Relaxed surfaces of Th3In2C (P4132)

Miller indices refer to the conventional cell with roughly a = 8.4 Å. A slab's termination, or an adsorbate's site, needn't be the most stable one. Unless it was free, the lattice is the bulk crystal's, which may come from another functional.

A (110) slab (8 C, 16 In and 24 Th atoms), relaxed in r2SCAN:
48
Lattice="8.4186 0 0 0 11.9057 0 0 0 26.5513" pbc="T T F"
In 4.786 2.97 8.024
In 5.738 5.959 8.024
Th 6.63 9.117 8.049
Th 3.893 11.718 8.049
In 6.967 0.762 8.757
In 3.556 8.168 8.757
Th 1.627 2.088 9.292
Th 0.477 6.841 9.292
C 1.052 4.465 9.433
Th 1.052 10.418 9.732
C 3.137 0.116 10.227
Th 7.235 3.899 10.244
Th 3.288 5.03 10.244
C 7.386 8.814 10.227
Th 5.262 10.418 10.722
Th 4.536 2.015 11.338
Th 5.988 6.914 11.338
In 7.81 0.802 11.775
In 2.713 8.127 11.775
C 5.262 4.465 11.865
In 1.537 3.013 12.624
In 0.568 5.917 12.624
Th 8.09 9.379 12.719
Th 2.434 11.456 12.719
Th 6.643 3.427 13.832
Th 3.88 5.503 13.832
In 4.777 8.966 13.927
In 5.746 11.869 13.927
C 1.052 10.418 14.686
In 3.601 2.174 14.777
In 6.922 6.755 14.777
Th 0.326 0.961 15.213
Th 1.778 7.968 15.213
Th 1.052 4.465 15.829
C 7.347 2.861 16.324
C 3.177 6.069 16.324
Th 7.498 9.852 16.307
Th 3.025 10.983 16.307
Th 5.262 4.465 16.819
C 5.262 10.418 17.119
Th 5.837 0.889 17.259
Th 4.687 8.041 17.259
In 2.758 2.215 17.795
In 7.765 6.715 17.795
In 0.576 0.006 18.527
Th 8.103 3.164 18.502
Th 2.421 5.765 18.502
In 1.528 8.923 18.527

A (111) slab (12 C, 24 In and 36 Th atoms), relaxed in r2SCAN with the first 24 atoms held:
72
Lattice="11.9057 0 0 5.9529 10.3107 0 0 0 29.4058" pbc="T T F"
Th 2.002 0 12.67
C 8.929 0 12.67
Th 10.905 1.734 12.67
C 1.488 2.578 12.67
C 7.441 7.733 12.67
Th 4.952 8.577 12.67
Th 7.441 2.015 13.466
Th 3.977 2.859 13.466
Th 6.44 5.437 13.466
In 9.745 4.684 14.16
In 14.882 6.097 14.16
In 11.09 9.84 14.16
In 11.906 6.874 14.709
C 5.953 3.437 15.101
Th 12.88 3.437 15.101
Th 8.442 7.748 15.101
Th 14.395 9.436 15.101
In 0 0 15.492
In 2.976 0.777 16.041
In 9.745 2.189 16.041
In 5.137 7.345 16.041
Th 6.44 1.437 16.735
Th 3.977 4.015 16.735
Th 7.441 4.859 16.735
Th 4.741 1.869 7.909
Th 7.917 3.172 7.909
Th 5.201 5.27 7.909
C 6.892 0.965 8.322
C 3.343 3.86 8.322
C 7.624 5.486 8.322
Th 13.478 5.476 8.6
Th 9.909 6.211 8.6
Th 12.33 8.935 8.6
In 11.049 3.008 9.213
In 15.682 8.065 9.213
In 8.986 9.549 9.213
In 0 0 9.883
C 11.906 6.874 10.117
Th 8.561 0.773 10.261
Th 2.342 2.51 10.261
Th 6.956 7.027 10.261
In 5.953 3.437 10.68
In 5.107 0.473 11.209
In 8.943 4.187 11.209
In 3.808 5.651 11.209
Th 12.411 4.892 11.854
Th 9.937 7.427 11.854
Th 13.369 8.302 11.854
Th 10.942 5.117 17.548
Th 13.909 6.917 17.548
Th 10.866 8.587 17.548
C 13.447 4.251 17.6
C 8.864 6.85 17.6
C 13.407 9.52 17.6
Th 12.426 2.003 18.321
Th 7.428 8.858 18.321
Th 15.864 9.76 18.321
In 3.824 1.24 19
In 8.92 2.692 19
In 5.115 6.379 19
In 5.953 3.437 19.611
Th 14.245 4.472 19.901
Th 8.656 6.049 19.901
Th 12.816 10.101 19.901
C 0 0 19.979
In 11.906 6.874 20.323
In 11.138 3.859 20.954
In 14.9 7.716 20.954
In 9.679 9.046 20.954
Th 10.117 0.783 21.437
Th 1.573 1.158 21.437
Th 6.169 8.37 21.437

A (310) slab (16 C, 32 In and 48 Th atoms), relaxed in r2SCAN:
96
Lattice="8.4186 0 0 0 26.622 0 0 0 26.3969" pbc="T T F"
In 5.872 23.075 8.03
Th 7.948 13.515 8.595
Th 6.014 3.991 8.664
Th 0.644 7.331 8.679
C 1.046 21.396 8.737
Th 7.545 20.179 8.831
In 7.002 10.133 8.879
In 8.014 16.781 8.949
C 6.919 6.055 8.967
In 4.872 12.238 9.115
Th 2.549 14.747 9.148
Th 3.322 21.05 9.103
In 0.434 2.307 9.327
In 2.668 4.544 9.327
Th 4.965 7.494 9.305
Th 4.793 17.976 9.313
Th 6.727 26.091 9.282
Th 0.541 23.456 9.55
In 3.719 24.593 9.469
Th 1.903 10.77 9.609
C 2.629 8.431 9.674
Th 3.817 1.431 10.227
C 1.088 13.256 10.36
In 5.749 14.988 10.524
In 1.716 18.201 10.531
C 5.339 19.943 10.467
Th 6.051 22.349 11.239
Th 7.85 5.436 11.258
C 7.343 24.777 11.262
Th 1.166 26.153 11.361
In 7.712 8.758 11.541
In 6.834 2.114 11.574
In 4.698 4.379 11.747
Th 7.403 12.146 11.666
Th 2.407 7.054 11.756
Th 4.469 10.002 11.83
Th 6.838 18.218 11.94
In 0.619 20.941 11.902
Th 3.167 13.016 11.996
Th 0.383 15.266 12.1
In 2.751 23.155 12.1
In 3.686 16.53 12.181
Th 5.278 25.717 12.354
C 3.202 0.715 12.472
Th 1.702 2.937 12.498
Th 3.902 19.94 12.717
C 1.142 5.322 13.185
In 5.62 7.081 13.2
In 1.411 10.223 13.197
C 5.351 11.982 13.212
Th 8.111 23.987 13.68
Th 5.912 14.367 13.899
C 7.412 16.589 13.925
Th 1.069 18.21 14.043
In 7.895 0.774 14.216
Th 4.593 2.038 14.297
In 6.96 20.771 14.297
Th 7.376 4.288 14.401
In 4.828 22.985 14.495
Th 2.629 25.708 14.457
Th 0.259 7.303 14.567
Th 6.616 10.251 14.641
Th 3.194 5.158 14.731
In 0.489 12.926 14.65
In 2.624 15.19 14.823
In 3.503 8.547 14.856
Th 5.376 17.773 15.036
Th 3.64 11.868 15.139
C 3.133 19.149 15.135
Th 1.841 21.577 15.157
In 1.539 2.316 15.873
C 1.13 23.983 15.93
In 5.925 25.726 15.866
C 5.298 4.048 16.037
Th 8.026 15.873 16.17
C 6.839 8.874 16.723
Th 6.112 6.535 16.788
Th 4.75 20.47 16.847
In 7.928 19.333 16.928
Th 0.756 9.81 17.092
In 6.877 12.76 17.07
In 4.643 14.997 17.07
Th 2.518 17.835 17.115
Th 0.584 25.95 17.084
Th 6.758 2.558 17.249
In 0.663 5.066 17.282
Th 7.531 22.876 17.294
In 3.805 0.524 17.448
C 2.71 11.249 17.43
In 2.793 7.171 17.518
Th 3.336 23.747 17.566
Th 4.853 9.973 17.717
Th 1.805 13.313 17.733
C 5.256 22.531 17.66
Th 3.739 3.789 17.802
In 1.663 20.851 18.367

A (221) slab (16 C, 32 In and 48 Th atoms), relaxed in r2SCAN with the first 40 atoms held:
96
Lattice="11.9057 0 0 5.9529 17.8586 0 0 0 26.8448" pbc="T T F"
Th 10.905 13.078 11.547
Th 8.442 3.292 11.79
Th 7.441 9.254 11.802
In 14.882 17.682 11.793
In 11.906 4.24 11.928
In 9.745 6.497 11.861
Th 3.977 8.442 12.032
C 8.929 11.41 12.019
Th 13.908 11.41 12.019
Th 15.883 14.377 12.007
In 5.953 0.72 12.11
Th 2.489 1.668 12.249
In 2.976 5.137 12.245
Th 7.441 13.565 12.236
In 9.745 16.323 12.178
Th 10.905 9.741 12.491
Th 6.44 5.962 12.733
C 13.394 8.929 12.721
In 11.09 1.536 13.264
C 5.953 15.378 13.422
Th 12.88 15.378 13.422
In 5.137 11.362 13.581
C 7.441 3.969 14.124
Th 12.393 6.936 14.111
Th 4.952 3.157 14.354
In 8.929 7.761 14.599
Th 8.442 11.23 14.596
Th 7.441 17.191 14.608
In 11.906 12.178 14.735
In 9.745 14.434 14.667
C 2.976 1.488 14.826
Th 7.955 1.488 14.826
Th 9.93 4.456 14.813
Th 15.883 16.379 14.838
In 5.953 8.657 14.917
Th 1.488 3.644 15.043
In 3.792 6.401 14.984
Th 14.395 9.605 15.055
In 14.882 13.074 15.052
Th 10.905 17.678 15.297
Th 6.928 17.456 8.021
In 11.103 13.39 8.087
Th 6.139 8.844 8.715
Th 10.919 5.035 8.817
Th 7.66 1.553 9.045
In 14.893 9.826 8.962
Th 14.262 13.219 9.01
In 15.672 16.524 8.985
Th 2.051 3.34 9.119
C 13.34 5.653 9.077
In 5.912 14.19 9.085
C 8.955 3.52 9.241
Th 3.841 6.376 9.206
Th 3.926 0.308 9.324
In 9.655 8.246 9.293
In 11.935 10.689 9.334
Th 7.417 5.581 9.414
In 8.921 14.989 9.372
Th 8.655 11.483 9.569
C 1.613 0.864 9.859
Th 11.025 1.782 9.85
Th 12.463 15.884 9.928
In 5.121 11.516 10.446
C 5.926 7.433 10.541
Th 12.838 7.607 10.518
In 5.149 3.377 10.579
C 13.454 13.999 11.159
Th 6.471 16.799 11.378
Th 6.469 13.944 15.598
C 13.418 16.847 15.59
In 11.104 9.532 16.239
In 11.077 1.423 16.341
Th 6.874 5.264 16.308
C 11.9 5.472 16.307
C 7.422 11.692 16.813
Th 12.525 14.902 17.067
Th 5.136 11.227 17.165
Th 2.665 1.413 17.276
Th 13.377 7.293 17.401
In 5.939 2.238 17.518
In 3.685 4.612 17.545
C 3.145 9.366 17.463
In 8.919 15.816 17.454
Th 9.828 6.477 17.635
Th 8.037 9.328 17.62
Th 9.565 12.515 17.717
C 11.832 12.8 17.697
In 5.932 16.681 17.685
C 7.349 7.122 17.811
In 15.738 14.326 17.805
Th 14.228 17.603 17.78
In 8.941 3.069 17.88
Th 4.937 7.804 17.999
Th 13.496 11.3 17.984
Th 12.09 4.035 18.139
In 11.076 17.455 18.771

A (211) slab (12 C, 24 In and 36 Th atoms), relaxed in r2SCAN with the first 27 atoms held:
72
Lattice="11.9057 0 0 0 14.5815 0 0 0 25.5577" pbc="T T F"
Th 0.487 0.608 10.874
C 1.488 12.759 10.859
In 5.137 9.388 11.247
Th 2.489 7.103 11.437
Th 7.441 11.963 11.421
Th 9.93 3.038 11.733
Th 3.977 12.759 11.703
Th 1.488 3.833 12.014
Th 8.442 8.694 11.999
In 11.09 6.409 12.189
Th 6.44 0.608 12.562
C 7.441 3.038 12.577
In 0 9.388 12.66
Th 4.952 3.833 12.858
In 9.745 14.248 12.965
In 2.976 0.999 13.436
C 2.976 5.468 13.436
Th 7.955 5.468 13.436
In 2.976 9.937 13.436
Th 0.974 12.759 13.436
C 5.953 12.759 13.436
In 9.745 11.269 13.907
Th 4.952 7.103 14.014
In 0 1.548 14.213
C 7.441 7.898 14.296
Th 6.44 10.329 14.311
In 11.09 4.527 14.684
In 10.975 14.238 7.92
Th 8.573 11.838 8.055
Th 1.562 2.441 8.278
Th 10.125 2.834 8.333
Th 3.66 7.805 8.418
Th 7.428 8.876 8.748
In 5.061 11.185 8.7
Th 2.175 13.284 8.656
Th 0.524 5.518 9.104
C 1.456 7.935 9.094
Th 11.009 8.754 9.189
In 5.942 14.21 9.157
In 3.772 4.617 9.46
C 11.828 2.999 9.942
In 9.06 5.936 9.91
C 8.933 10.328 9.886
In 8.843 0.222 9.977
Th 6.912 3.238 10.162
Th 1.997 10.332 10.193
In 3.827 1.483 10.484
Th 10.91 11.928 10.565
In 5.954 6.446 10.734
Th 1.432 7.082 14.648
Th 8.223 2.344 15.014
Th 9.881 8.137 15.18
Th 3.987 12.671 15.233
Th 7.419 13.508 15.378
Th 2.527 3.978 15.565
In 4.998 1.497 15.68
C 1.287 12.78 15.931
In 5.909 4.62 16.109
C 0.085 8.087 16.446
In 3.901 9.357 16.447
Th 0.749 10.415 16.372
Th 10.719 13.619 16.362
C 9.492 0.994 16.5
Th 1.981 0.301 16.607
C 0.484 4.508 16.672
Th 6.952 7.748 16.698
In 8.959 5.171 16.936
In 8.967 10.8 16.919
Th 11.022 2.564 17.316
In 3.71 6.545 17.3
In 6.028 11.277 17.486
Th 0.252 6.391 17.928

A (210) slab (12 C, 24 In and 36 Th atoms), relaxed in r2SCAN:
72
Lattice="8.4186 0 0 0 18.8246 0 0 0 26.5898" pbc="T T F"
In 7.987 17.8 7.927
Th 3.009 3.302 8.029
Th 4.87 0.414 8.081
Th 7.988 14.499 8.063
Th 2.558 15.814 8.402
In 4.895 13.342 8.773
C 4.975 2.583 8.922
In 7.008 11.188 8.867
Th 0.638 8.393 9
In 1.758 0.493 9.335
Th 6.21 4.821 9.333
Th 1.93 11.932 9.448
C 6.972 7.149 9.467
Th 5.019 8.533 9.589
In 5.759 16.274 9.684
C 2.656 9.621 9.831
C 1.119 14.503 9.86
In 2.784 5.815 10.058
In 0.672 3.556 10.354
Th 6.874 0.864 10.597
In 3.772 18.031 11.129
Th 0.417 16.753 11.229
Th 3.909 2.668 11.327
Th 7.417 13.609 11.298
Th 3.208 14.511 11.498
In 7.754 10.213 11.666
Th 7.862 6.851 11.812
Th 4.52 11.5 11.768
Th 2.453 8.544 12.074
In 4.731 5.86 12.459
In 6.906 3.641 12.619
C 7.408 18.432 12.723
Th 1.156 1.094 12.789
C 5.369 13.654 12.88
In 1.451 11.932 13.089
Th 5.967 16.174 13.119
Th 1.757 4.533 13.471
In 5.66 8.775 13.501
C 1.16 7.053 13.71
Th 5.365 0.789 13.801
C 3.199 2.275 13.867
In 2.696 17.066 13.971
In 0.522 14.847 14.131
Th 6.663 12.163 14.516
Th 0.311 9.207 14.822
Th 3.652 13.856 14.778
In 3.545 10.494 14.924
Th 7.417 6.196 15.092
Th 3.208 7.098 15.292
Th 8.118 18.039 15.263
Th 4.627 3.954 15.361
In 7.981 2.676 15.461
Th 2.665 1.019 15.993
In 4.882 17.151 16.236
In 6.993 14.892 16.531
C 5.329 6.204 16.729
C 6.866 11.087 16.759
In 1.549 4.433 16.906
Th 0.81 12.174 17.001
Th 6.139 8.775 17.142
C 2.763 13.558 17.123
In 5.968 1.389 17.255
Th 2.001 15.886 17.256
Th 4.847 12.314 17.589
In 2.799 9.519 17.723
C 0.766 18.124 17.668
In 0.686 7.365 17.817
Th 6.767 4.893 18.188
Th 0.661 1.469 18.509
Th 3.778 6.209 18.526
Th 7.218 17.405 18.561
In 3.778 2.907 18.663

A (520) slab (28 C, 56 In and 84 Th atoms), relaxed in r2SCAN with the first 72 atoms held:
168
Lattice="8.4186 0 0 0 45.3356 0 0 0 28.0626" pbc="T T F"
Th 8.055 24.675 12.017
In 0.577 40.324 12.045
Th 1.741 3.578 12.131
Th 6.677 37.58 12.131
In 2.681 42.632 12.147
Th 5.262 45.133 12.159
C 3.157 1.368 12.273
C 5.262 12.702 12.273
Th 7.366 31.575 12.266
In 1.528 11.013 12.436
In 7.842 28.107 12.399
Th 4.573 29.365 12.408
In 5.737 7.747 12.5
Th 0.363 34.73 12.529
In 3.633 35.988 12.538
C 1.052 6.058 12.663
C 7.366 17.392 12.663
Th 3.157 32.52 12.67
Th 5.951 15.182 12.805
Th 1.052 18.962 12.777
In 6.891 21.463 12.789
Th 2.468 26.516 12.805
In 4.786 23.771 12.891
Th 3.846 39.42 12.919
In 0.577 13.748 13.609
Th 8.055 43.435 13.58
Th 6.677 11.004 13.694
In 2.681 16.056 13.71
Th 5.262 18.557 13.722
Th 1.741 22.337 13.694
Th 7.366 4.999 13.829
C 3.157 20.127 13.836
C 5.262 31.461 13.836
In 7.842 1.531 13.962
Th 4.573 2.789 13.971
In 1.528 29.772 13.999
Th 0.363 8.154 14.092
In 3.633 9.412 14.101
In 5.737 26.507 14.063
Th 3.157 5.944 14.234
C 1.052 24.817 14.227
C 7.366 36.151 14.227
Th 1.052 37.722 14.341
Th 5.951 33.941 14.369
In 6.891 40.223 14.353
Th 2.468 45.275 14.369
Th 3.846 12.844 14.483
In 4.786 42.53 14.454
Th 8.055 16.859 15.143
In 0.577 32.508 15.172
Th 6.677 29.763 15.257
In 2.681 34.815 15.273
Th 5.262 37.317 15.285
Th 1.741 41.097 15.257
C 5.262 4.885 15.399
Th 7.366 23.759 15.392
C 3.157 38.887 15.399
In 7.842 20.291 15.525
Th 4.573 21.549 15.534
In 1.528 3.196 15.563
In 5.737 45.266 15.626
Th 0.363 26.913 15.655
In 3.633 28.171 15.664
C 7.366 9.575 15.79
Th 3.157 24.703 15.797
C 1.052 43.577 15.79
Th 5.951 7.365 15.932
Th 1.052 11.145 15.904
In 6.891 13.647 15.916
Th 2.468 18.699 15.932
In 4.786 15.954 16.017
Th 3.846 31.603 16.046
In 5.829 42.226 8.008
Th 0.636 7.874 8.074
In 6.972 10.545 8.088
Th 6.003 4.457 8.206
In 4.851 12.642 8.262
C 6.877 6.544 8.412
Th 4.927 7.984 8.632
C 0.99 40.602 8.798
In 2.672 5.084 8.874
Th 1.811 11.386 8.944
In 0.432 2.826 8.985
C 2.597 8.998 9.037
Th 7.499 39.394 8.961
Th 6.693 45.306 9.074
Th 7.973 32.724 9.173
Th 3.261 40.263 9.183
In 7.97 36.018 9.273
In 5.813 15.61 9.436
In 3.676 43.823 9.387
Th 4.696 37.242 9.547
Th 0.507 42.702 9.522
Th 0.79 26.645 9.629
In 7.044 29.387 9.647
Th 2.524 34.013 9.619
In 4.849 31.536 9.72
Th 6.01 23.205 9.761
Th 3.771 1.981 9.943
C 6.949 25.276 9.876
C 1.095 13.571 10.002
Th 5.04 26.721 10.182
In 2.729 23.83 10.446
In 0.451 21.502 10.519
Th 1.91 30.052 10.457
Th 7.318 12.812 10.587
Th 6.734 18.551 10.638
C 2.738 27.705 10.616
C 5.241 39.256 10.622
Th 7.902 6.016 10.67
In 1.636 37.567 10.812
In 7.764 9.4 10.851
Th 0.509 15.846 10.939
Th 4.529 10.668 11.024
Th 3.299 13.853 10.963
In 3.605 17.308 10.95
C 1.117 32.599 10.962
In 5.709 34.332 10.964
C 7.313 44.111 11.118
Th 1.119 0.177 11.181
In 6.819 2.731 11.209
Th 2.412 7.717 11.169
Th 5.989 41.686 11.248
In 4.695 5.004 11.278
Th 3.833 20.764 11.552
Th 8.024 35.507 16.514
Th 6.687 3.526 16.85
In 0.616 5.959 16.753
Th 5.294 10.736 16.846
Th 1.768 14.606 16.817
Th 0.444 0.254 16.895
In 2.794 8.22 16.876
C 3.092 12.249 16.942
Th 4.715 40.182 17
In 1.496 21.955 17.099
C 5.327 23.682 17.098
In 7.864 39.026 17.098
In 3.721 1.519 17.248
In 5.84 18.717 17.241
Th 3.77 4.806 17.316
Th 7.446 42.63 17.304
C 1.033 17.051 17.44
C 6.945 28.575 17.447
Th 2.465 37.612 17.408
Th 3.264 43.471 17.525
Th 6.12 26.226 17.609
In 6.932 32.442 17.621
In 4.663 34.769 17.551
C 5.187 42.289 17.721
Th 8.098 8.9 17.948
Th 0.831 29.565 17.876
C 2.737 31.012 18.184
In 0.64 24.749 18.344
Th 1.791 33.086 18.299
Th 6.732 22.277 18.449
In 2.832 26.895 18.417
Th 4.998 29.634 18.434
Th 0.479 19.056 18.515
In 1.576 40.667 18.506
In 7.84 12.468 18.642
Th 4.692 13.588 18.554
In 3.757 20.271 18.784
Th 2.391 11.112 18.895
Th 7.454 16.033 18.866
Th 3.764 23.561 18.89
Th 3.293 16.908 19.109
C 5.192 15.692 19.269
In 1.59 14.112 20.06

A (111) slab (24 C, 48 In and 72 Th atoms), relaxed in r2SCAN:
144
Lattice="11.9057 0 0 0 20.6213 0 0 0 30.2015" pbc="T T F"
Th 0.803 5.037 7.893
Th 9.979 7.116 7.901
Th 1.234 8.444 7.919
C 10.304 4.795 8.33
C 2.647 6.464 8.313
C 10.967 9.308 8.316
Th 8.023 4.1 8.592
Th 4.414 4.88 8.596
Th 11.457 11.636 8.58
Th 5.735 1.551 8.773
Th 1.765 14.522 8.764
Th 10.347 14.888 8.764
In 2.246 2.233 9.19
In 6.854 7.299 9.218
In 2.911 11.139 9.182
In 8.885 0.781 9.29
In 8.126 12.525 9.275
In 0.722 17.59 9.253
In 5.985 10.323 9.89
In 11.862 20.601 9.879
C 5.967 3.403 10.15
C 0.014 13.772 10.184
Th 10.951 3.286 10.275
Th 3.648 7.824 10.258
Th 9.322 9.521 10.281
Th 4.991 13.537 10.284
Th 9.521 18.2 10.312
Th 3.214 19.812 10.285
In 5.897 17.188 10.591
In 0.049 6.868 10.674
In 2.188 4.649 11.207
In 8.954 6.124 11.219
In 0.869 9.842 11.209
In 8.037 14.988 11.194
In 2.939 16.447 11.195
In 6.761 20.126 11.202
Th 5.5 5.431 11.848
Th 4.476 1.978 11.868
Th 7.948 2.909 11.89
Th 10.449 12.305 11.883
Th 1.968 13.189 11.869
Th 11.314 15.741 11.905
C 2.995 20.619 12.542
Th 3.974 10.327 12.648
C 4.415 12.936 12.557
C 10.321 17.996 12.61
Th 0.922 18.857 12.642
Th 9.869 0.03 12.677
Th 0.998 1.711 12.658
C 10.415 2.614 12.71
C 4.495 7.691 12.658
Th 6.974 8.584 12.683
C 8.993 10.314 12.724
Th 6.985 12.04 12.661
Th 5.401 15.207 13.448
Th 4.448 18.617 13.44
Th 11.437 4.874 13.466
Th 2.021 7.441 13.46
Th 10.456 8.309 13.47
Th 7.861 17.73 13.454
In 6.735 0.45 14.175
In 3.006 4.197 14.175
In 8.138 5.628 14.168
In 0.848 10.797 14.182
In 8.876 14.534 14.175
In 2.12 15.947 14.184
In 5.933 3.417 14.72
In 0.004 13.763 14.74
Th 3.459 0.83 15.102
Th 9.427 2.548 15.098
C 0.042 6.874 15.101
Th 5.003 6.874 15.101
Th 9.427 11.199 15.104
Th 3.459 12.918 15.099
C 5.89 17.184 15.101
Th 10.852 17.184 15.101
In 5.933 10.331 15.481
In 0.004 20.606 15.461
In 0.848 2.951 16.019
In 8.138 8.12 16.034
In 3.006 9.551 16.027
In 6.735 13.297 16.026
In 2.12 18.422 16.018
In 8.876 19.835 16.027
Th 10.456 5.439 16.732
Th 2.021 6.307 16.742
Th 11.437 8.873 16.735
Th 7.861 16.639 16.747
Th 4.448 15.752 16.761
Th 5.401 19.162 16.754
Th 6.985 1.708 17.541
C 8.993 3.433 17.478
Th 6.974 5.164 17.518
C 4.495 6.057 17.544
C 10.415 11.133 17.492
Th 0.998 12.037 17.543
Th 9.869 13.717 17.525
C 4.415 0.811 17.645
Th 3.974 3.421 17.554
Th 0.922 15.511 17.56
C 10.321 16.373 17.592
C 2.995 13.75 17.659
Th 1.968 0.559 18.332
Th 10.449 1.442 18.319
Th 7.948 10.839 18.312
Th 4.476 11.77 18.333
Th 11.314 18.628 18.296
Th 5.5 8.316 18.354
In 0.869 3.905 18.993
In 8.954 7.624 18.983
In 2.188 9.099 18.995
In 6.761 14.242 19
In 2.939 17.922 19.006
In 8.037 19.381 19.008
In 0.049 6.879 19.527
In 5.897 17.181 19.611
Th 4.991 0.21 19.917
Th 9.322 4.226 19.92
Th 3.648 5.924 19.943
Th 10.951 10.461 19.926
Th 3.214 14.557 19.917
Th 9.521 16.169 19.89
C 0.014 20.597 20.017
C 5.967 10.344 20.051
In 5.985 3.425 20.311
In 11.862 13.768 20.322
In 8.126 1.222 20.927
In 8.885 12.967 20.912
In 0.722 16.779 20.949
In 2.911 2.608 21.019
In 6.854 6.449 20.983
In 2.246 11.514 21.011
Th 5.735 12.197 21.428
Th 10.347 19.481 21.437
Th 1.765 19.846 21.438
Th 11.457 2.111 21.622
Th 4.414 8.868 21.605
Th 8.023 9.647 21.61
C 10.967 4.44 21.886
C 2.647 7.284 21.889
C 10.304 8.953 21.872
Th 1.234 5.304 22.282
Th 9.979 6.631 22.3
Th 0.803 8.71 22.308
